Relaxed crystal structures

Zn2Ti2O5 (P2/m), relaxed in r2SCAN+U:
{"group": "P2/m", "cell": {"a": 5.416, "b": 3.12, "c": 12.477, "beta": 98.15}, "sites": [["Zn", "2m", 0.3632, 0, 0.0929], ["Zn", "2n", 0.1362, 0.5, 0.9077], ["Ti", "2m", 0.2233, 0, 0.6597], ["Ti", "2n", 0.2726, 0.5, 0.3309], ["O", "1a", 0, 0, 0], ["O", "1e", 0.5, 0.5, 0], ["O", "2m", 0.1242, 0, 0.3979], ["O", "2m", 0.4235, 0, 0.2459], ["O", "2n", 0.0975, 0.5, 0.7555], ["O", "2n", 0.3603, 0.5, 0.5977]]}

Zn2Ti2O5 (P21/m), relaxed in r2SCAN+U:
{"group": "P2_1/m", "cell": {"a": 3.042, "b": 12.673, "c": 5.06, "beta": 96.67}, "sites": [["Zn", "2a", 0, 0, 0], ["Zn", "2e", 0.2483, 0.25, 0.9448], ["Ti", "4f", 0.2774, 0.6125, 0.5325], ["O", "2e", 0.6997, 0.25, 0.6851], ["O", "4f", 0.1528, 0.1377, 0.2035], ["O", "4f", 0.3012, 0.0466, 0.6962]]}

Zn2Ti2O5 (C2/m), relaxed in r2SCAN+U:
{"group": "C2/m", "cell": {"a": 11.998, "b": 3.745, "c": 12.246, "beta": 118.34}, "sites": [["Ti", "4i", 0.1665, 0, 0.8732], ["Ti", "4i", 0.8703, 0, 0.8725], ["O", "4i", 0.3352, 0, 0.8752], ["O", "4i", 0.0421, 0, 0.9238], ["O", "4i", 0.7161, 0, 0.9091], ["O", "4i", 0.0736, 0, 0.7083], ["O", "4i", 0.8019, 0, 0.7023], ["Zn", "4i", 0.177, 0, 0.6187], ["Zn", "4i", 0.8827, 0, 0.5932]]}

Zn2Ti2O5 (Pm), relaxed in r2SCAN+U:
{"group": "Pm", "cell": {"a": 4.614, "b": 2.98, "c": 59.941, "beta": 88.52}, "sites": [["Ti", "1a", 0, 0, 0], ["Ti", "1b", 0.4807, 0.5, 0.0373], ["Ti", "1a", -0.033, 0, 0.0752], ["Ti", "1b", 0.4528, 0.5, 0.1134], ["Ti", "1a", -0.0588, 0, 0.1515], ["Ti", "1b", 0.4277, 0.5, 0.1897], ["Ti", "1a", -0.0841, 0, 0.2278], ["Ti", "1b", 0.4025, 0.5, 0.266], ["Ti", "1a", -0.1094, 0, 0.3042], ["Ti", "1b", 0.3772, 0.5, 0.3423], ["Ti", "1a", -0.1347, 0, 0.3805], ["Ti", "1b", 0.3522, 0.5, 0.4187], ["Ti", "1a", -0.1599, 0, 0.4569], ["Ti", "1b", 0.3285, 0.5, 0.4951], ["Ti", "1a", -0.1859, 0, 0.5335], ["Ti", "1b", 0.3104, 0.5, 0.5716], ["O", "1b", 0.1225, 0.5, 0.9812], ["O", "1b", 0.7583, 0.5, 0.0115], ["O", "1a", 0.2708, 0, 0.021], ["O", "1a", 0.6773, 0, 0.0513], ["O", "1b", 0.1674, 0.5, 0.0599], ["O", "1b", 0.7678, 0.5, 0.0898], ["O", "1a", 0.2664, 0, 0.0981], ["O", "1a", 0.6446, 0, 0.1281], ["O", "1b", 0.1414, 0.5, 0.1363], ["O", "1b", 0.744, 0.5, 0.1663], ["O", "1a", 0.2411, 0, 0.1745], ["O", "1a", 0.6177, 0, 0.2045], ["O", "1b", 0.115, 0.5, 0.2126], ["O", "1b", 0.718, 0.5, 0.2427], ["O", "1a", 0.2151, 0, 0.2508], ["O", "1a", 0.5916, 0, 0.2808], ["O", "1b", 0.089, 0.5, 0.289], ["O", "1b", 0.692, 0.5, 0.319], ["O", "1a", 0.1891, 0, 0.3271], ["O", "1a", 0.5658, 0, 0.3572], ["O", "1b", 0.0632, 0.5, 0.3653], ["O", "1b", 0.6658, 0.5, 0.3953], ["O", "1a", 0.1627, 0, 0.4035], ["O", "1a", 0.5406, 0, 0.4334], ["O", "1b", 0.0381, 0.5, 0.4418], ["O", "1b", 0.6373, 0.5, 0.4715], ["O", "1a", 0.1332, 0, 0.4801], ["O", "1a", 0.5196, 0, 0.5094], ["O", "1b", 0.0188, 0.5, 0.5189], ["O", "1b", 0.5965, 0.5, 0.5468], ["O", "1a", 0.0802, 0, 0.5587], ["O", "1a", 0.5127, 0, 0.5833], ["Zn", "1a", 0.8181, 0, 0.6043], ["O", "1b", 0.0837, 0.5, 0.6015], ["Zn", "1b", 0.303, 0.5, 0.6298], ["O", "1a", 0.5739, 0, 0.6312], ["Zn", "1a", 0.7935, 0, 0.6585], ["O", "1b", 0.0673, 0.5, 0.6573], ["Zn", "1b", 0.2806, 0.5, 0.6852], ["O", "1a", 0.5538, 0, 0.6854], ["Zn", "1a", 0.7715, 0, 0.7129], ["O", "1b", 0.045, 0.5, 0.7127], ["Zn", "1b", 0.2593, 0.5, 0.7405], ["O", "1a", 0.5326, 0, 0.74], ["Zn", "1a", 0.749, 0, 0.7675], ["O", "1b", 0.0233, 0.5, 0.7679], ["Zn", "1b", 0.2205, 0.5, 0.7965], ["O", "1a", 0.5046, 0, 0.7944], ["Zn", "1a", 0.7326, 0, 0.821], ["Zn", "1b", 0.118, 0.5, 0.838], ["Zn", "1a", 0.0662, 0, 0.8737], ["Zn", "1b", 0.59, 0.5, 0.8588], ["Zn", "1b", 1.0385, 0.5, 0.9109], ["Zn", "1a", 0.5408, 0, 0.8971], ["Zn", "1b", 0.2795, 0.5, 0.95], ["Zn", "1a", 0.7189, 0, 0.9384]]}

Zn2Ti2O5 (P-3m1), relaxed in r2SCAN+U:
{"group": "P-3m1", "cell": {"a": 5.897, "c": 32.68}, "sites": [["Ti", "3e", 0.5, 0, 0], ["Ti", "6i", 0.1667, 0.8333, 0.213], ["Ti", "6i", 0.8331, 0.1669, 0.4255], ["Ti", "1b", 0, 0, 0.5], ["O", "2d", "1/3", "2/3", 0.0302], ["O", "6i", 0.8214, 0.1786, 0.0332], ["O", "2c", 0, 0, 0.2431], ["O", "6i", 0.4882, 0.5118, 0.2461], ["O", "2d", "1/3", "2/3", 0.1828], ["O", "6i", 0.8453, 0.1547, 0.1798], ["O", "2d", "2/3", "1/3", 0.4547], ["O", "6i", 0.1447, 0.8553, 0.4604], ["O", "2c", 0, 0, 0.3946], ["O", "6i", 0.51, 0.49, 0.3929], ["Zn", "2c", 0, 0, 0.0624], ["Zn", "2c", 0, 0, 0.1338], ["Zn", "2d", "2/3", "1/3", 0.0792], ["Zn", "2d", "2/3", "1/3", 0.1506], ["Zn", "2d", "2/3", "1/3", 0.2753], ["Zn", "2d", "2/3", "1/3", 0.3468], ["Zn", "2d", "1/3", "2/3", 0.2921], ["Zn", "2d", "1/3", "2/3", 0.3634]]}

Zn2Ti2O5 (Cmc21), relaxed in r2SCAN+U:
{"group": "Cmc2_1", "cell": {"a": 2.99, "b": 117.507, "c": 4.605}, "sites": [["Zn", "4a", 0, 0.0059, 0.3761], ["Zn", "4a", 0, 0.5134, 0.866], ["Zn", "4a", 0, 0.5241, 0.3853], ["Zn", "4a", 0, 0.0328, 0.0043], ["Zn", "4a", 0, 0.5453, 0.481], ["Zn", "4a", 0, 0.0599, 0.0009], ["Zn", "4a", 0, 0.5742, 0.4993], ["Zn", "4a", 0, 0.0874, 0.0056], ["O", "4a", 0, 0.0462, 0.7632], ["O", "4a", 0, 0.56, 0.2748], ["O", "4a", 0, 0.0736, 0.77], ["O", "4a", 0, 0.5886, 0.2695], ["Ti", "4a", 0, 0.604, 0.4861], ["Ti", "4a", 0, 0.1234, -0.0236], ["Ti", "4a", 0, 0.643, 0.4787], ["Ti", "4a", 0, 0.1624, -0.0231], ["Ti", "4a", 0, 0.6819, 0.4769], ["Ti", "4a", 0, 0.2014, -0.0235], ["Ti", "4a", 0, 0.7208, 0.4765], ["Ti", "4a", 0, 0.2403, -0.0236], ["O", "4a", 0, 0.0979, 0.6906], ["O", "4a", 0, 0.1105, 0.2495], ["O", "4a", 0, 0.6166, 0.7623], ["O", "4a", 0, 0.6307, 0.1761], ["O", "4a", 0, 0.1356, 0.674], ["O", "4a", 0, 0.1505, 0.2774], ["O", "4a", 0, 0.6549, 0.7786], ["O", "4a", 0, 0.67, 0.1701], ["O", "4a", 0, 0.1743, 0.6698], ["O", "4a", 0, 0.1895, 0.2814], ["O", "4a", 0, 0.6937, 0.7816], ["O", "4a", 0, 0.709, 0.1696], ["O", "4a", 0, 0.2132, 0.6695], ["O", "4a", 0, 0.2285, 0.2822], ["O", "4a", 0, 0.7326, 0.7822], ["O", "4a", 0, 0.7479, 0.1695]]}

Zn2Ti2O5 (Cm), relaxed in r2SCAN+U:
{"group": "Cm", "cell": {"a": 10.404, "b": 6.038, "c": 26.888, "beta": 97.3}, "sites": [["Zn", "2a", 0, 0, 0], ["Zn", "2a", 0.0213, 0, 0.5864], ["Zn", "2a", 0.0603, 0, 0.7072], ["Zn", "2a", 0.2354, 0, 0.2248], ["Zn", "2a", 0.2759, 0, 0.3551], ["Zn", "2a", 0.3159, 0, 0.9301], ["Zn", "2a", 0.4116, 0, 0.7658], ["Zn", "2a", 0.4824, 0, 0.9992], ["Zn", "2a", 0.6233, 0, 0.4049], ["Zn", "2a", 0.6632, 0, 0.5364], ["Zn", "2a", 0.7961, 0, 0.9386], ["Zn", "2a", 0.8834, 0, 0.1725], ["Zn", "4b", 0.0524, 0.2768, 0.9326], ["Zn", "4b", 0.2405, 0.2245, 0.0007], ["Ti", "2a", 0.1566, 0, 0.4751], ["Ti", "2a", 0.3667, 0, 0.1135], ["Ti", "2a", 0.5478, 0, 0.6528], ["Ti", "2a", 0.7433, 0, 0.2848], ["Ti", "2a", 0.9314, 0, 0.824], ["Ti", "2a", 0.9496, 0, 0.3801], ["Ti", "4b", 0.0054, 0.2573, 0.2863], ["Ti", "4b", 0.1149, 0.2508, 0.1112], ["Ti", "4b", 0.1818, 0.2505, 0.822], ["Ti", "4b", 0.2965, 0.2491, 0.6474], ["Ti", "4b", 0.3936, 0.2425, 0.4738], ["O", "2a", 0.0347, 0, 0.072], ["O", "2a", 0.0836, 0, 0.3333], ["O", "2a", 0.0858, 0, 0.7821], ["O", "2a", 0.2064, 0, 0.6126], ["O", "2a", 0.2104, 0, 0.1519], ["O", "2a", 0.2603, 0, 0.8612], ["O", "2a", 0.2921, 0, 0.4291], ["O", "2a", 0.3893, 0, 0.6895], ["O", "2a", 0.4139, 0, 0.2537], ["O", "2a", 0.4858, 0, 0.5061], ["O", "2a", 0.5174, 0, 0.0719], ["O", "2a", 0.5961, 0, 0.7877], ["O", "2a", 0.6073, 0, 0.3308], ["O", "2a", 0.6955, 0, 0.6093], ["O", "2a", 0.699, 0, 0.1471], ["O", "2a", 0.779, 0, 0.8641], ["O", "2a", 0.8156, 0, 0.4267], ["O", "2a", 0.8748, 0, 0.6852], ["O", "2a", 0.902, 0, 0.2477], ["O", "2a", 0.9976, 0, 0.512], ["O", "4b", 0.0389, 0.2209, 0.8626], ["O", "4b", 0.0406, 0.2203, 0.4249], ["O", "4b", 0.1421, 0.2675, 0.686], ["O", "4b", 0.1634, 0.2569, 0.252], ["O", "4b", 0.2354, 0.2441, 0.5081], ["O", "4b", 0.2587, 0.2231, 0.0722], ["O", "4b", 0.333, 0.2657, 0.7877], ["O", "4b", 0.3584, 0.2797, 0.335], ["O", "4b", 0.4403, 0.234, 0.6118], ["O", "4b", 0.4632, 0.2359, 0.1478]]}

Zn2Ti2O5 (Cm), relaxed in r2SCAN+U:
{"group": "Cm", "cell": {"a": 9.757, "b": 3.704, "c": 48.206, "beta": 94.23}, "sites": [["Ti", "2a", 0.138, 0, 0.0141], ["Ti", "2a", 0.857, 0, 0.9915], ["Ti", "2a", 0.9072, 0, 0.1217], ["Ti", "2a", 0.1639, 0, 0.0929], ["Ti", "2a", 0.2135, 0, 0.2273], ["Ti", "2a", 0.9352, 0, 0.199], ["Ti", "2a", 0.9842, 0, 0.333], ["Ti", "2a", 0.2417, 0, 0.3046], ["Ti", "2a", 0.2906, 0, 0.4386], ["Ti", "2a", 1.0124, 0, 0.4103], ["Ti", "2a", 0.0613, 0, 0.5443], ["Ti", "2a", 0.3189, 0, 0.516], ["Ti", "2a", 0.3676, 0, 0.6501], ["Ti", "2a", 0.0895, 0, 0.6216], ["Ti", "2a", 0.1334, 0, 0.7545], ["Ti", "2a", 0.3954, 0, 0.7278], ["O", "2a", 0.9558, 0, 0.0254], ["O", "2a", 0.0239, 0, 0.9769], ["O", "2a", 0.6817, 0, 0.0135], ["O", "2a", 0.3015, 0, 0.9881], ["O", "2a", 0.2322, 0, 0.0537], ["O", "2a", 0.0913, 0, 0.1306], ["O", "2a", 0.9813, 0, 0.0837], ["O", "2a", 0.3551, 0, 0.119], ["O", "2a", 0.7168, 0, 0.0947], ["O", "2a", 0.8379, 0, 0.1597], ["O", "2a", 0.0356, 0, 0.2363], ["O", "2a", 0.1109, 0, 0.1893], ["O", "2a", 0.7632, 0, 0.2248], ["O", "2a", 0.383, 0, 0.2004], ["O", "2a", 0.3102, 0, 0.2654], ["O", "2a", 0.1687, 0, 0.342], ["O", "2a", 0.0591, 0, 0.295], ["O", "2a", 0.4326, 0, 0.3305], ["O", "2a", 0.795, 0, 0.306], ["O", "2a", 0.9152, 0, 0.3711], ["O", "2a", 0.1127, 0, 0.4477], ["O", "2a", 0.1881, 0, 0.4007], ["O", "2a", 0.8404, 0, 0.4362], ["O", "2a", 0.4602, 0, 0.4117], ["O", "2a", 0.3874, 0, 0.4767], ["O", "2a", 0.2458, 0, 0.5534], ["O", "2a", 0.1362, 0, 0.5064], ["O", "2a", 0.5097, 0, 0.5419], ["O", "2a", 0.8721, 0, 0.5174], ["O", "2a", 0.9923, 0, 0.5824], ["O", "2a", 0.1896, 0, 0.659], ["O", "2a", 0.2651, 0, 0.6121], ["O", "2a", 0.9174, 0, 0.6476], ["O", "2a", 0.5372, 0, 0.6231], ["O", "2a", 0.4638, 0, 0.6883], ["O", "2a", 0.3196, 0, 0.7655], ["O", "2a", 0.2129, 0, 0.7175], ["O", "2a", 0.5848, 0, 0.7519], ["O", "2a", 0.946, 0, 0.7286], ["O", "2a", 0.0593, 0, 0.7917], ["Zn", "2a", 0.8254, 0, 0.0558], ["Zn", "2a", 0.2415, 0, 0.1603], ["Zn", "2a", 0.907, 0, 0.2661], ["Zn", "2a", 0.319, 0, 0.3717], ["Zn", "2a", 0.9841, 0, 0.4774], ["Zn", "2a", 0.396, 0, 0.5831], ["Zn", "2a", 0.0602, 0, 0.6886], ["Zn", "2a", 0.4549, 0, 0.798], ["Zn", "2a", 0.196, 0, 0.8225], ["Zn", "2a", 0.8671, 0, 0.8378], ["Zn", "2a", 0.5626, 0, 0.8556], ["Zn", "2a", 0.2477, 0, 0.874], ["Zn", "2a", 0.9585, 0, 0.8888], ["Zn", "2a", 0.6719, 0, 0.9104], ["Zn", "2a", 0.3682, 0, 0.9225], ["Zn", "2a", 0.0791, 0, 0.9388]]}

Zn2Ti2O5 (C2/m), relaxed in r2SCAN+U:
{"group": "C2/m", "cell": {"a": 9.772, "b": 3.7, "c": 47.742, "beta": 93.31}, "sites": [["Ti", "4i", 0.2072, 0, 0.0527], ["Ti", "4i", 0.9236, 0, 0.0259], ["Ti", "4i", 0.971, 0, 0.1597], ["Ti", "4i", 0.2302, 0, 0.1309], ["Ti", "4i", 0.2684, 0, 0.2663], ["Ti", "4i", -0.0071, 0, 0.2376], ["Ti", "4i", 0.0262, 0, 0.3716], ["Ti", "4i", 0.2901, 0, 0.3445], ["O", "4i", 0.0299, 0, 0.0626], ["O", "4i", 0.1079, 0, 0.0148], ["O", "4i", 0.7554, 0, 0.0512], ["O", "4i", 0.3787, 0, 0.0287], ["O", "4i", 0.3009, 0, 0.0918], ["O", "4i", 0.1536, 0, 0.169], ["O", "4i", 0.0476, 0, 0.1217], ["O", "4i", 0.4182, 0, 0.1576], ["O", "4i", 0.7829, 0, 0.1329], ["O", "4i", 0.899, 0, 0.1986], ["O", "4i", 0.091, 0, 0.2755], ["O", "4i", 0.1703, 0, 0.2282], ["O", "4i", 0.8199, 0, 0.2643], ["O", "4i", 0.4414, 0, 0.2396], ["O", "4i", 0.3618, 0, 0.3053], ["O", "4i", 0.2102, 0, 0.3831], ["O", "4i", 0.1079, 0, 0.3346], ["O", "4i", 0.4766, 0, 0.3694], ["O", "4i", 0.8399, 0, 0.3459], ["O", "4i", 0.9478, 0, 0.4093], ["Zn", "4i", 0.8984, 0, 0.0922], ["Zn", "4i", 0.3022, 0, 0.1986], ["Zn", "4i", 0.9583, 0, 0.305], ["Zn", "4i", 0.348, 0, 0.4147], ["Zn", "4i", 0.0837, 0, 0.4404], ["Zn", "4i", 0.7516, 0, 0.4561], ["Zn", "4i", 0.4562, 0, 0.4719], ["Zn", "4i", 0.1436, 0, 0.4942]]}

Zn2Ti2O5 (Pmn21), relaxed in r2SCAN+U:
{"group": "Pmn2_1", "cell": {"a": 2.983, "b": 14.955, "c": 4.53}, "sites": [["Zn", "2a", 0, 0.0417, 0.03], ["Zn", "2a", 0, 0.8754, 0.005], ["Ti", "2a", 0, 0.2681, 0.0073], ["Ti", "2a", 0, 0.5779, 1.0019], ["O", "2a", 0, 0.1495, 0.782], ["O", "2a", 0, 0.7816, 0.7201], ["O", "2a", 0, 0.6803, 0.2763], ["O", "2a", 0, 0.3685, 0.284], ["O", "2a", 0, 0.4778, 0.7089]]}

Zn2Ti2O5 (C2/m), relaxed in r2SCAN+U:
{"group": "C2/m", "cell": {"a": 14.182, "b": 2.961, "c": 11.216, "beta": 114.49}, "sites": [["Zn", "4i", 0.1336, 0, 0.201], ["Zn", "4i", 0.2926, 0, 0.9148], ["Ti", "4i", 0.1597, 0, 0.5252], ["Ti", "4i", 0.4377, 0, 0.2567], ["O", "4i", 0.0018, 0, 0.7934], ["O", "4i", 0.1134, 0, 0.6608], ["O", "4i", 0.2342, 0, 0.3963], ["O", "4i", 0.3164, 0, 0.106], ["O", "4i", 0.4228, 0, 0.5671]]}
